Relaxed structures from a DFT study of interstitial O in a stack of amorphous ZrO2 between TiN(001) electrodes with 5.2 more O per nm²

They can include metastable forms and reference structures, such as a clean host or a free molecule. Learned potentials proposed many of the starting structures, and made any amorphous part.

A periodic cell (N65O117Ti65Zr52), relaxed in r2SCAN:
299
Lattice="10.79 0 0 0 10.79 0 -0.3467 -0.4592 28.3002" pbc="T T T"
Ti 5.048 5.845 0.017
Ti 2.509 7.515 0.04
Ti 6.708 8.265 0.022
N 10.408 0.407 0.095
N 7.942 2.064 0.112
N 1.302 2.932 0.138
N 5.463 3.738 0.149
N 9.622 4.552 0.149
N 2.942 5.447 0.113
N 7.12 6.223 0.135
N 0.46 7.139 0.096
N 8.783 8.71 0.126
N 6.27 10.367 0.107
N 3.781 1.253 0.222
N 4.6 7.88 0.24
Ti 4.201 9.924 0.171
N 2.143 9.517 0.258
N 10.018 2.49 2.147
N 8.361 0.006 2.157
Ti 10.436 0.398 2.165
N 1.703 0.839 2.185
Ti 3.752 1.276 2.236
N 5.867 1.667 2.166
Ti 7.965 2.089 2.196
Ti 1.278 2.89 2.208
N 3.364 3.34 2.15
Ti 5.468 3.747 2.223
N 7.533 4.152 2.179
Ti 9.607 4.577 2.187
N 0.877 5.002 2.155
Ti 2.928 5.394 2.227
N 5.034 5.812 2.179
Ti 7.142 6.219 2.23
N 9.19 6.649 2.16
Ti 0.438 7.097 2.195
N 2.527 7.477 2.182
N 6.706 8.304 2.178
Ti 8.81 8.733 2.181
N 0.049 9.147 2.227
N 4.203 9.967 2.236
Ti 6.31 10.387 2.235
Ti 4.617 7.867 2.258
Ti 2.073 9.574 2.261
Ti 8.356 0.011 4.317
N 10.428 0.427 4.306
N 3.784 1.257 4.345
Ti 5.87 1.67 4.303
N 7.94 2.084 4.303
Ti 10.012 2.497 4.306
N 1.294 2.92 4.326
Ti 3.367 3.338 4.325
N 5.448 3.747 4.32
Ti 7.531 4.154 4.331
N 9.598 4.577 4.311
Ti 0.875 5 4.324
N 2.95 5.408 4.327
Ti 5.03 5.824 4.313
N 7.112 6.234 4.332
Ti 9.188 6.652 4.304
N 0.46 7.071 4.329
Ti 2.525 7.483 4.34
Ti 6.705 8.313 4.29
N 8.767 8.723 4.315
Ti 4.207 9.969 4.307
N 6.282 10.385 4.326
Ti 1.703 0.839 4.37
N 4.62 7.896 4.353
Ti 0.043 9.143 4.373
N 2.124 9.56 4.369
N 8.345 0.016 6.442
Ti 10.427 0.445 6.431
Ti 7.94 2.087 6.399
N 10.011 2.504 6.446
Ti 1.287 2.925 6.427
Ti 5.434 3.749 6.41
Ti 9.602 4.583 6.443
Ti 2.949 5.426 6.428
Ti 7.128 6.241 6.439
Ti 8.724 8.709 6.436
Ti 6.241 10.378 6.438
N 1.716 0.846 6.495
Ti 3.801 1.243 6.46
N 5.864 1.681 6.454
N 3.364 3.338 6.482
N 7.519 4.156 6.463
N 0.879 4.996 6.48
N 5.032 5.82 6.462
N 9.169 6.655 6.454
Ti 0.409 7.052 6.452
N 2.534 7.488 6.492
Ti 4.661 7.912 6.464
N 6.694 8.309 6.467
N 0.05 9.143 6.485
Ti 2.179 9.565 6.463
N 4.207 9.969 6.465
N 10.394 0.45 8.452
N 3.817 1.272 8.505
N 7.946 2.084 8.489
N 5.427 3.761 8.488
N 9.597 4.556 8.457
N 2.961 5.429 8.516
N 7.114 6.181 8.511
N 0.406 7.061 8.543
N 4.625 7.87 8.455
N 8.759 8.767 8.464
N 6.265 10.43 8.454
N 1.275 2.92 8.597
Ti -0.02 9.136 8.63
N 2.17 9.578 8.636
Ti 8.332 0.061 8.671
Ti 1.712 0.843 8.675
Ti 3.392 3.356 8.725
Ti 7.548 4.106 8.657
Ti 2.569 7.481 8.695
Ti 5.816 1.731 8.784
Ti 10.002 2.5 8.828
Ti 0.847 5.034 8.754
Ti 5.024 5.798 8.767
Ti 6.729 8.301 9.05
Ti 9.067 6.679 9.053
Ti 4.414 9.919 9.099
O 5.637 9.003 10.431
O 8.141 0.094 10.488
O 1.512 0.848 10.508
O 7.62 3.908 10.517
O 7.795 7.634 10.457
O 2.666 7.677 10.546
O 0.012 9.267 10.472
O 5.904 1.929 10.6
O 3.291 3.27 10.587
O 0.948 4.882 10.584
O 5.157 5.905 10.592
O 10.011 2.527 10.66
O 9.314 5.886 10.695
O 3.861 10.515 10.837
Zr 2.008 9.628 11.154
Zr 1.337 2.884 11.315
Zr 7.906 1.993 11.628
Zr 7.283 5.689 11.57
Zr 9.155 9.475 11.883
Zr 3.849 6.706 12.117
Zr 4.623 2.787 12.267
Zr 10.606 5.735 12.283
Zr 5.413 9.946 12.303
O 9.249 0.583 12.548
O 10.118 7.728 12.488
O 7.29 9.091 12.501
O 6.198 4.089 12.631
O 2.557 1.977 12.708
O 3.747 8.677 12.699
O 6.145 1.035 12.861
O 3.682 4.718 12.937
O 1.786 6.689 12.854
O 6.065 6.708 12.936
O 1.052 9.951 12.875
O 0.851 4.056 12.995
O 8.664 5.317 13.104
O 8.357 2.622 13.529
O 3.964 0.034 13.921
Zr 2 0.654 14.19
Zr 0.38 8.25 14.204
O 9.221 9.33 14.153
O 4.689 2.789 14.276
O 3.93 6.676 14.267
Zr 5.366 5.059 14.427
Zr 2.095 5.251 14.39
Zr 7.358 8.101 14.408
O 5.775 9.271 14.391
O 0.123 6.135 14.489
Zr 9.085 0.881 14.56
O 0.226 1.496 14.648
Zr 8.38 4.212 14.947
Zr 3.822 8.756 14.936
Zr 5.371 1.052 15.106
O 1.926 9.448 15.149
O 7.064 6.195 15.234
O 7.306 0.801 15.712
O 6.615 3.81 15.772
O 2.37 1.516 15.997
O 9.234 2.625 16.02
O 2.109 6.683 15.969
O 1.047 4.2 16.051
O 10.576 8.079 16.096
O 4.224 4.889 16.175
O 9.158 5.427 16.413
O 9.701 0.046 16.451
O 4.63 7.76 16.541
O 7.335 8.43 16.491
O 4.464 10.317 16.45
Zr 0.495 2.34 16.651
O 4.789 2 16.807
Zr 0.245 6.089 16.812
Zr 3.455 6.353 17.506
Zr 7.893 6.662 17.476
Zr 8.339 1.026 17.625
Zr 5.446 3.694 17.609
Zr -0.029 9.433 17.619
O 1.03 0.461 17.825
Zr 5.629 9.091 17.787
Zr 3.233 1.011 17.904
O 9.881 7.401 18.262
O 6.413 5.59 18.367
O 6.87 -0.105 18.478
O 9.846 2.199 18.5
O 7.13 2.646 18.472
O 1.835 2.669 18.506
O 1.617 6.097 18.452
O 1.655 8.816 18.609
O 4.005 4.763 18.685
O 10.294 4.926 18.764
O 8.867 5.171 18.973
O 4.379 7.666 19.029
O 7.101 8.007 19.041
O 4.404 10.314 19.016
O 9.544 10.332 19.017
O 4.401 2.245 19.203
Zr 0.379 1.23 19.732
O 2.334 0.442 19.953
Zr 2.891 3.701 20.009
Zr 0.147 6.612 19.955
Zr 3.004 9.089 20.035
Zr 8.137 3.525 20.06
Zr 5.893 0.91 20.169
Zr 5.899 6.689 20.323
Zr 8.194 9.373 20.476
O 7.993 0.763 20.746
O 10.014 8.271 20.774
O 6.415 2.737 21.028
O 1.662 7.662 21.047
O 6.208 9.776 20.999
O 1.281 2.595 21.11
O 1.744 5.118 21.131
O 7.206 5.085 21.126
O 9.547 2.837 21.293
O 4.522 5.341 21.291
O 9.976 5.562 21.504
O 7.297 7.568 21.526
O 0.191 0.245 21.608
O 4.373 7.847 21.59
O 3.667 2.967 21.698
O 4.643 0.657 21.832
Zr 2.626 1.126 21.998
O 2.714 9.797 21.992
Zr 2.903 6.376 22.341
Zr 0.501 8.962 22.347
Zr 5.501 3.84 22.432
Zr 0.279 4.073 22.392
Zr 9.046 1.116 22.539
O 8.839 9.755 22.453
Zr 8.252 6.206 22.675
Zr 5.001 9.564 22.666
O 10.003 7.641 23.526
O 7.766 2.367 23.556
O 1.937 7.769 23.596
O 10.424 2.512 23.707
O 6.699 5.117 23.67
O 1.443 5.182 23.808
O 2.145 1.82 23.856
O 9.539 4.957 23.967
O 3.999 5.638 23.956
O 6.608 9.922 23.983
O 1.076 10.114 24.028
O 4.887 2.872 24.06
O 7.531 7.385 24.247
O 3.962 -0.229 24.387
O 9.47 0.248 24.432
O 4.656 8.199 24.39
Zr 8.592 9.169 24.481
Zr 5.72 6.524 24.907
Zr 0.478 1.068 24.984
Zr 8.665 3.348 24.954
Zr 2.45 9.034 25.083
Zr 3.814 1.745 25.168
Zr -0.226 6.417 25.228
Zr 2.729 5.155 25.576
Zr 5.652 9.796 25.795
O 9.971 8.243 26.009
O 2.001 7.08 26.217
O 2.035 1.116 26.335
O 9.825 2.169 26.305
O 7.234 3.641 26.346
O 0.703 4.759 26.316
O 7.766 10.072 26.328
O 5.338 1 26.417
O 3.171 3.343 26.361
O 4.626 5.609 26.431
O 8.989 5.856 26.371
O 6.206 7.865 26.479
O 0.846 9.921 26.526
O 3.774 9.387 26.625
Ti -0.238 8.785 27.759
Ti 1.446 0.311 27.974
Ti 7.164 3.679 28.111
Ti 8.845 6.185 28.145
Ti 7.987 10.309 28.125
Ti 9.692 2.055 28.173
Ti 0.538 4.532 28.159
Ti 5.505 1.231 28.294
Ti 2.988 2.881 28.267

A periodic cell (N65O117Ti65Zr52), relaxed in r2SCAN:
299
Lattice="10.79 0 0 0 10.79 0 -0.3467 -0.4592 28.3002" pbc="T T T"
Ti 5.809 1.716 0.006
Ti 2.469 7.543 0.003
Ti 6.653 8.273 0.017
N 10.336 0.442 0.137
N 7.896 2.085 0.126
N 5.4 3.735 0.132
N 9.576 4.574 0.148
N 2.906 5.429 0.095
N 7.073 6.232 0.15
N 0.425 7.148 0.087
Ti 4.157 9.943 0.137
N 6.227 10.372 0.117
N 3.749 1.262 0.245
N 1.227 2.965 0.169
N 4.55 7.894 0.231
N 8.736 8.738 0.155
N 2.083 9.54 0.231
N 8.306 0.02 2.175
Ti 10.378 0.422 2.183
N 1.653 0.854 2.178
Ti 3.706 1.303 2.24
N 5.818 1.676 2.174
Ti 7.913 2.108 2.204
N 9.967 2.509 2.171
Ti 1.24 2.915 2.212
N 3.31 3.342 2.17
Ti 5.389 3.75 2.209
N 7.481 4.162 2.182
Ti 9.564 4.581 2.189
N 0.83 5.015 2.158
Ti 2.888 5.378 2.206
N 4.981 5.816 2.174
Ti 7.085 6.22 2.227
N 9.142 6.66 2.17
Ti 0.403 7.107 2.192
N 2.481 7.485 2.171
Ti 4.556 7.87 2.247
N 6.651 8.312 2.186
Ti 8.763 8.751 2.189
N 0.002 9.161 2.228
N 4.152 9.975 2.23
Ti 6.256 10.393 2.239
Ti 2.024 9.583 2.256
Ti 8.305 0.017 4.321
N 10.379 0.435 4.317
N 3.732 1.264 4.347
Ti 5.816 1.677 4.304
N 7.89 2.091 4.308
Ti 9.963 2.508 4.322
N 1.245 2.925 4.332
N 5.394 3.752 4.314
Ti 7.481 4.162 4.324
N 9.549 4.585 4.313
Ti 0.827 5.008 4.321
N 2.899 5.411 4.319
Ti 4.978 5.827 4.307
N 7.059 6.239 4.329
Ti 9.138 6.659 4.305
N 0.413 7.078 4.327
Ti 2.48 7.487 4.329
N 4.569 7.9 4.347
Ti 6.648 8.316 4.292
N 8.716 8.731 4.324
Ti 4.155 9.973 4.31
N 6.231 10.39 4.33
Ti 1.655 0.848 4.369
Ti 3.311 3.34 4.35
Ti -0.001 9.149 4.37
N 2.075 9.566 4.366
N 8.298 0.019 6.442
Ti 10.378 0.438 6.438
N 5.811 1.684 6.447
Ti 7.888 2.084 6.403
Ti 1.241 2.926 6.431
Ti 5.376 3.751 6.409
N 7.469 4.155 6.446
Ti 9.554 4.591 6.445
Ti 2.896 5.429 6.429
N 4.975 5.82 6.444
Ti 7.067 6.243 6.439
Ti 8.681 8.716 6.448
Ti 6.199 10.382 6.448
N 1.667 0.844 6.5
Ti 3.751 1.244 6.464
N 9.963 2.506 6.451
N 3.311 3.339 6.486
N 0.829 5 6.474
N 9.119 6.659 6.455
Ti 0.373 7.061 6.457
N 2.486 7.49 6.483
Ti 4.6 7.912 6.471
N 6.641 8.312 6.473
N 0.006 9.146 6.49
Ti 2.127 9.56 6.46
N 4.158 9.971 6.466
N 9.543 4.566 8.449
N 10.356 0.439 8.465
N 3.766 1.273 8.508
N 7.896 2.086 8.472
N 5.371 3.762 8.477
N 2.9 5.427 8.509
N 7.041 6.148 8.469
N 0.374 7.065 8.528
N 4.562 7.862 8.452
N 8.722 8.775 8.47
N 6.224 10.45 8.456
N 1.23 2.916 8.601
Ti 8.292 0.066 8.718
Ti 1.657 0.83 8.716
Ti 3.328 3.345 8.737
Ti 7.491 4.11 8.657
Ti -0.053 9.133 8.668
N 2.13 9.566 8.651
Ti 5.775 1.737 8.799
Ti 9.959 2.515 8.817
Ti 0.803 5.043 8.787
Ti 4.958 5.783 8.796
Ti 2.525 7.476 8.753
Ti 9.001 6.689 9.02
Ti 6.641 8.304 9.029
Ti 4.344 9.951 9.099
O 7.638 7.567 10.374
O 5.568 9.024 10.399
O 8.163 0.149 10.503
O 1.454 0.821 10.531
O 7.572 3.923 10.483
O -0.001 9.185 10.508
O 5.85 1.963 10.583
O 9.972 2.567 10.624
O 3.241 3.29 10.583
O 0.911 4.888 10.59
O 5.04 5.889 10.585
O 2.603 7.616 10.586
O 9.337 6.017 10.651
O 3.816 10.547 10.817
Zr 2.019 9.574 11.221
Zr 1.293 2.861 11.32
Zr 7.221 5.722 11.557
Zr 7.884 2.043 11.667
Zr 9.286 9.603 12.007
Zr 4.597 2.853 12.285
Zr 10.54 5.739 12.299
Zr 3.9 6.734 12.27
Zr 5.423 9.996 12.272
O 7.36 9.211 12.372
O 9.352 0.739 12.52
O 6.091 4.2 12.615
O 2.529 2.011 12.716
O 6.075 6.922 12.72
O 9.98 7.715 12.723
O 3.618 8.758 12.66
O 6.166 1.083 12.81
O 8.657 5.135 12.895
O 0.954 9.888 12.885
O 0.731 3.985 12.955
O 3.599 4.794 13.021
O 1.683 6.665 13.057
O 8.267 2.639 13.558
O 3.982 0.124 13.913
Zr 1.987 0.635 14.2
O 5.794 9.344 14.243
O 9.091 9.538 14.187
O 4.712 2.817 14.262
Zr 0.533 8.06 14.295
Zr 7.416 8.188 14.269
O 4.226 6.888 14.361
Zr 1.894 4.967 14.484
O 10.579 5.836 14.549
Zr 9.115 0.928 14.565
O 0.27 1.564 14.578
Zr 5.268 4.989 14.617
Zr 8.519 4.287 14.885
O 7.33 6.179 14.923
Zr 3.886 8.879 14.953
Zr 5.439 1.097 15.129
O 1.919 9.446 15.148
O 7.362 0.751 15.738
O 6.69 3.793 15.724
O 3.543 4.696 15.759
O 1.843 6.654 15.782
O 2.364 1.435 16.021
O 9.249 2.611 15.992
O 10.423 8.038 16.057
O 0.869 4.096 16.158
O 7.034 8.351 16.326
O 9.911 0.144 16.438
O 4.603 10.398 16.399
Zr 0.457 2.17 16.683
O 8.962 5.3 16.695
O 4.808 2.102 16.787
O 5.537 5.752 16.775
O 4.097 8.014 16.758
Zr 0.077 6.041 16.855
Zr 7.403 6.472 17.172
Zr 3.395 6.178 17.254
Zr 8.397 0.922 17.622
Zr 0.053 9.354 17.634
Zr 5.694 3.67 17.687
Zr 5.589 9.038 17.831
Zr 3.313 1.03 17.924
O 1.129 0.405 17.964
O 1.613 5.953 18.331
O 10.127 7.357 18.334
O 6.85 -0.155 18.421
O 7.339 2.584 18.389
O 9.953 2.097 18.484
O 1.978 2.621 18.616
O 4.105 4.698 18.58
O 1.707 8.765 18.689
O 7.083 7.823 18.835
O 6.924 5.161 18.867
O 9.445 10.105 18.861
O 4.391 10.277 18.987
O 4.486 7.578 19.146
O 4.584 2.179 19.213
O 9.932 4.886 19.219
Zr 0.54 1.326 19.837
Zr 8.446 3.733 19.814
Zr 0.269 6.465 19.945
Zr 3.086 8.985 20.041
O 2.451 0.406 20.095
Zr 6.037 0.832 20.143
Zr 3.154 3.648 20.053
Zr 6 6.59 20.302
Zr 8.29 9.202 20.438
O 8.084 0.52 20.731
O 10.121 8.16 20.821
O 6.645 2.626 20.891
O 6.255 9.558 20.889
O 1.929 5.057 21.048
O 1.784 7.604 21.103
O 1.521 2.552 21.228
O 9.75 2.684 21.152
O 4.753 5.159 21.261
O 7.55 4.867 21.385
O 7.497 7.406 21.395
O 0.225 0.149 21.587
O 3.93 2.855 21.73
O 10.227 5.564 21.725
O 4.539 7.657 21.713
O 4.896 0.583 21.862
Zr 2.884 1.053 22.031
O 2.975 9.704 22.078
Zr 3.054 6.278 22.298
Zr 9.142 1.053 22.423
Zr 5.88 3.651 22.384
Zr 0.449 3.966 22.407
Zr 0.531 8.852 22.357
O 8.92 9.655 22.459
Zr 5.138 9.468 22.623
Zr 8.423 6.144 22.733
O 7.792 2.382 23.378
O 2.006 7.609 23.604
O 10.071 7.635 23.645
O 10.45 2.498 23.716
O 1.683 4.971 23.752
O 2.205 1.737 23.884
O 6.907 5.001 23.851
O 4.141 5.685 23.985
O 1.163 10.044 24.049
O 6.676 9.951 24.003
O 5.087 2.799 24.06
O 9.643 4.969 24.132
O 7.521 7.431 24.151
O 4.061 -0.193 24.379
O 9.531 0.257 24.39
O 4.704 8.227 24.429
Zr 8.625 9.2 24.471
Zr 8.623 3.342 24.844
Zr 5.832 6.478 24.911
Zr 2.639 8.971 24.913
Zr 0.543 1.037 24.995
Zr 3.912 1.787 25.113
Zr -0.255 6.467 25.377
Zr 2.772 5.234 25.507
Zr 5.676 9.816 25.786
O 9.978 8.349 26.072
O 3.264 3.44 26.24
O 1.999 7.116 26.236
O 9.796 2.172 26.296
O 0.704 4.791 26.324
O 5.338 1.011 26.448
O 7.269 3.613 26.351
O 8.89 6.008 26.421
O 7.768 10.119 26.353
O 2.062 1.394 26.515
O 4.663 5.653 26.451
O 6.236 7.88 26.48
O 0.768 10.173 26.549
O 3.75 9.42 26.609
Ti -0.266 8.885 27.773
Ti 1.383 0.376 28.036
Ti 2.867 2.784 27.997
Ti 9.628 2.081 28.115
Ti 7.14 3.695 28.094
Ti 7.936 10.328 28.145
Ti 0.501 4.563 28.153
Ti 8.791 6.221 28.201
Ti 4.642 5.363 28.297

A periodic cell (N65O116Ti65Zr52), relaxed in r2SCAN:
298
Lattice="10.79 0 0 0 10.79 0 -0.3467 -0.4592 28.3002" pbc="T T T"
Ti 5.858 1.67 0.001
Ti 3.345 3.331 0.002
Ti 5.05 5.832 0.036
Ti 2.52 7.492 0.037
Ti 6.725 8.249 0.044
N 10.419 0.401 0.079
N 7.952 2.044 0.114
N 1.299 2.919 0.123
N 9.631 4.545 0.136
N 2.949 5.433 0.118
N 7.131 6.206 0.125
N 0.46 7.117 0.069
N 8.793 8.689 0.122
N 6.279 10.35 0.106
N 3.777 1.241 0.214
N 5.464 3.722 0.152
N 4.607 7.866 0.236
Ti 4.203 9.909 0.178
N 2.149 9.5 0.262
N 8.369 -0.009 2.149
N 10.021 2.478 2.148
N 3.365 3.326 2.149
N 0.88 4.988 2.146
Ti 10.441 0.393 2.159
N 1.704 0.826 2.183
Ti 3.749 1.261 2.232
N 5.87 1.651 2.164
Ti 7.979 2.075 2.192
Ti 1.271 2.877 2.201
Ti 5.474 3.731 2.224
N 7.539 4.137 2.174
Ti 9.615 4.564 2.18
Ti 2.926 5.383 2.224
N 5.039 5.798 2.175
Ti 7.154 6.206 2.225
N 9.196 6.634 2.151
Ti 0.437 7.078 2.189
N 2.53 7.463 2.178
N 6.713 8.29 2.177
Ti 8.821 8.716 2.174
N 0.053 9.134 2.216
N 4.207 9.953 2.238
Ti 6.317 10.374 2.232
Ti 4.62 7.854 2.257
Ti 2.074 9.558 2.26
Ti 8.361 -0.001 4.312
N 10.432 0.415 4.303
N 3.785 1.244 4.345
Ti 5.872 1.656 4.299
N 7.943 2.071 4.3
Ti 10.014 2.485 4.312
N 1.295 2.907 4.323
Ti 3.367 3.324 4.314
N 5.45 3.734 4.319
Ti 7.535 4.14 4.324
N 9.601 4.564 4.306
Ti 0.876 4.988 4.318
N 2.951 5.395 4.327
Ti 5.031 5.813 4.303
N 7.114 6.221 4.329
Ti 9.19 6.64 4.301
N 0.462 7.058 4.322
Ti 2.527 7.471 4.332
Ti 6.706 8.301 4.284
N 8.77 8.71 4.312
Ti 4.208 9.958 4.306
N 6.285 10.373 4.326
Ti 1.703 0.825 4.367
N 4.621 7.884 4.353
Ti 0.046 9.129 4.369
N 2.126 9.547 4.368
N 8.348 0.004 6.438
Ti 10.431 0.428 6.429
N 5.864 1.67 6.449
Ti 7.939 2.072 6.395
N 10.014 2.492 6.449
Ti 1.293 2.912 6.425
Ti 5.428 3.739 6.406
Ti 9.604 4.574 6.438
Ti 2.947 5.416 6.428
Ti 7.119 6.231 6.436
Ti 0.417 7.045 6.45
Ti 8.726 8.7 6.436
Ti 6.244 10.366 6.441
N 1.718 0.833 6.497
Ti 3.801 1.232 6.462
N 3.363 3.326 6.477
N 7.518 4.143 6.453
N 0.88 4.984 6.474
N 5.028 5.809 6.452
N 9.168 6.645 6.455
N 2.535 7.476 6.489
Ti 4.656 7.899 6.468
N 6.692 8.298 6.464
N 0.053 9.131 6.484
Ti 2.18 9.551 6.459
N 4.208 9.959 6.467
N 9.593 4.549 8.445
N 10.401 0.433 8.453
N 3.817 1.265 8.505
N 7.946 2.076 8.482
N 5.421 3.753 8.483
N 2.954 5.417 8.51
N 7.096 6.158 8.494
N 0.415 7.053 8.528
N 4.614 7.858 8.457
N 8.761 8.758 8.462
N 6.271 10.428 8.455
N 1.277 2.91 8.604
Ti 7.539 4.103 8.644
Ti -0.008 9.122 8.641
Ti 8.342 0.047 8.68
Ti 1.7 0.825 8.697
Ti 3.391 3.341 8.737
Ti 2.57 7.47 8.73
N 2.176 9.562 8.654
Ti 5.829 1.722 8.786
Ti 9.999 2.499 8.795
Ti 0.847 5.032 8.761
Ti 5.009 5.788 8.788
Ti 9.052 6.687 9.006
Ti 6.694 8.306 9.049
Ti 4.389 9.94 9.096
O 7.715 7.61 10.425
O 5.603 9.022 10.425
O 8.197 0.115 10.49
O 1.49 0.834 10.524
O 7.602 3.924 10.499
O 0.023 9.204 10.489
O 5.931 1.931 10.593
O 9.992 2.544 10.634
O 3.296 3.28 10.592
O 0.945 4.885 10.587
O 5.107 5.923 10.601
O 9.346 5.969 10.645
O 2.642 7.621 10.585
O 3.844 10.548 10.824
Zr 2.03 9.587 11.196
Zr 1.329 2.873 11.298
Zr 7.26 5.723 11.528
Zr 7.958 2.02 11.589
Zr 9.262 9.551 11.947
Zr 3.893 6.763 12.226
Zr 4.654 2.84 12.281
Zr 10.567 5.742 12.271
Zr 5.414 10.007 12.285
O 7.34 9.208 12.44
O 9.33 0.666 12.538
O 6.122 4.197 12.644
O 10.033 7.716 12.624
O 2.533 2.02 12.715
O 3.645 8.77 12.665
O 6.119 1.089 12.86
O 8.679 5.165 12.922
O 6.1 6.826 12.851
O 0.981 9.905 12.876
O 0.785 4.031 12.975
O 3.634 4.835 13.002
O 1.709 6.721 13.054
O 8.289 2.621 13.523
O 3.944 0.113 13.932
Zr 1.96 0.662 14.162
O 9.174 9.419 14.201
O 4.683 2.838 14.264
Zr 0.424 8.121 14.296
Zr 7.383 8.176 14.309
O 5.765 9.335 14.301
Zr 1.975 5.063 14.439
O 4.168 6.909 14.369
Zr 5.311 5.085 14.539
O -0.176 5.976 14.55
Zr 9.062 0.906 14.554
O 0.215 1.532 14.592
Zr 8.47 4.261 14.871
Zr 3.823 8.9 14.941
O 7.395 6.194 15.015
Zr 5.388 1.127 15.12
O 1.853 9.469 15.171
O 6.648 3.813 15.709
O 7.311 0.772 15.757
O 3.615 4.744 15.758
O 1.883 6.678 15.827
O 2.366 1.511 15.974
O 9.194 2.588 15.98
O 0.867 4.13 16.081
O 10.432 8.044 16.191
O 9.803 0.134 16.443
O 7.086 8.366 16.398
O 4.545 10.447 16.42
Zr 0.451 2.232 16.624
O 8.998 5.158 16.718
O 4.822 2.142 16.838
Zr 0.071 6.03 16.776
O 4.097 8.047 16.758
O 5.601 5.833 16.866
Zr 3.408 6.208 17.231
Zr 7.54 6.509 17.274
Zr 8.344 1.01 17.628
Zr 5.665 3.777 17.637
Zr 0.009 9.49 17.604
Zr 5.569 9.062 17.822
O 1.14 0.384 17.856
Zr 3.3 1.097 17.886
O 1.498 5.906 18.342
O 9.969 2.166 18.407
O 9.777 6.911 18.404
O 6.861 -0.153 18.482
O 1.902 2.648 18.548
O 4.043 4.699 18.537
O 7.194 2.573 18.562
O 1.455 8.642 18.793
O 6.979 5.159 18.925
O 6.977 7.849 18.895
O 9.488 10.262 18.934
O 4.355 10.321 18.988
O 4.372 7.648 19.174
O 4.449 2.205 19.302
Zr 0.462 1.303 19.757
Zr 0.311 6.69 19.922
O 2.34 0.414 20.01
Zr 3.038 3.719 20.035
Zr 2.989 9.072 20.015
Zr 5.911 0.853 20.173
Zr 7.921 3.684 20.18
Zr 5.887 6.735 20.387
Zr 8.227 9.323 20.479
O 10.133 8.325 20.746
O 7.954 0.657 20.789
O 6.172 9.619 20.942
O 1.365 2.611 21.128
O 6.412 2.728 21.078
O 1.721 5.131 21.066
O 1.759 7.652 21.131
O 9.543 2.823 21.163
O 4.46 5.24 21.166
O 9.884 5.467 21.21
O 7.512 7.507 21.379
O 7.09 5.058 21.49
O 0.187 0.269 21.604
O 3.728 2.955 21.782
O 4.524 7.686 21.794
O 4.729 0.628 21.86
Zr 2.713 1.104 22.017
O 2.821 9.755 21.995
Zr 0.249 4.061 22.273
Zr 2.917 6.307 22.366
Zr 0.526 8.968 22.368
O 8.875 9.724 22.447
Zr 9.061 1.111 22.497
Zr 5.493 3.857 22.549
Zr 8.309 6.221 22.747
Zr 5.025 9.512 22.7
O 7.771 2.386 23.5
O 10.027 7.62 23.511
O 10.425 2.53 23.626
O 1.949 7.744 23.634
O 1.56 5.142 23.738
O 2.168 1.812 23.852
O 9.662 4.986 23.856
O 4.156 5.546 23.896
O 6.91 5.008 23.968
O 6.621 9.948 23.995
O 1.091 10.13 24.017
O 4.926 2.843 24.146
O 7.48 7.455 24.137
O 3.959 -0.247 24.387
O 9.478 0.259 24.401
O 4.675 8.188 24.457
Zr 8.61 9.192 24.494
Zr 0.464 1.121 24.938
Zr 8.574 3.467 24.88
Zr 5.771 6.5 24.956
Zr 2.455 9.035 25.098
Zr 3.807 1.703 25.207
Zr -0.15 6.424 25.239
Zr 2.77 5.106 25.55
Zr 5.666 9.769 25.811
O 9.967 8.217 25.994
O 2.007 7.04 26.205
O 2 1.086 26.307
O 9.802 2.221 26.252
O 0.748 4.739 26.285
O 9.014 5.8 26.298
O 7.787 10.059 26.329
O 5.347 0.971 26.427
O 3.164 3.315 26.372
O 7.235 3.578 26.376
O 4.618 5.598 26.43
O 6.257 7.841 26.485
O 0.858 9.861 26.524
O 3.778 9.387 26.634
Ti -0.229 8.762 27.768
Ti 1.44 0.286 27.958
Ti 9.695 2.059 28.101
Ti 7.162 3.659 28.129
Ti 0.553 4.518 28.141
Ti 8.859 6.154 28.101
Ti 8.002 10.301 28.134
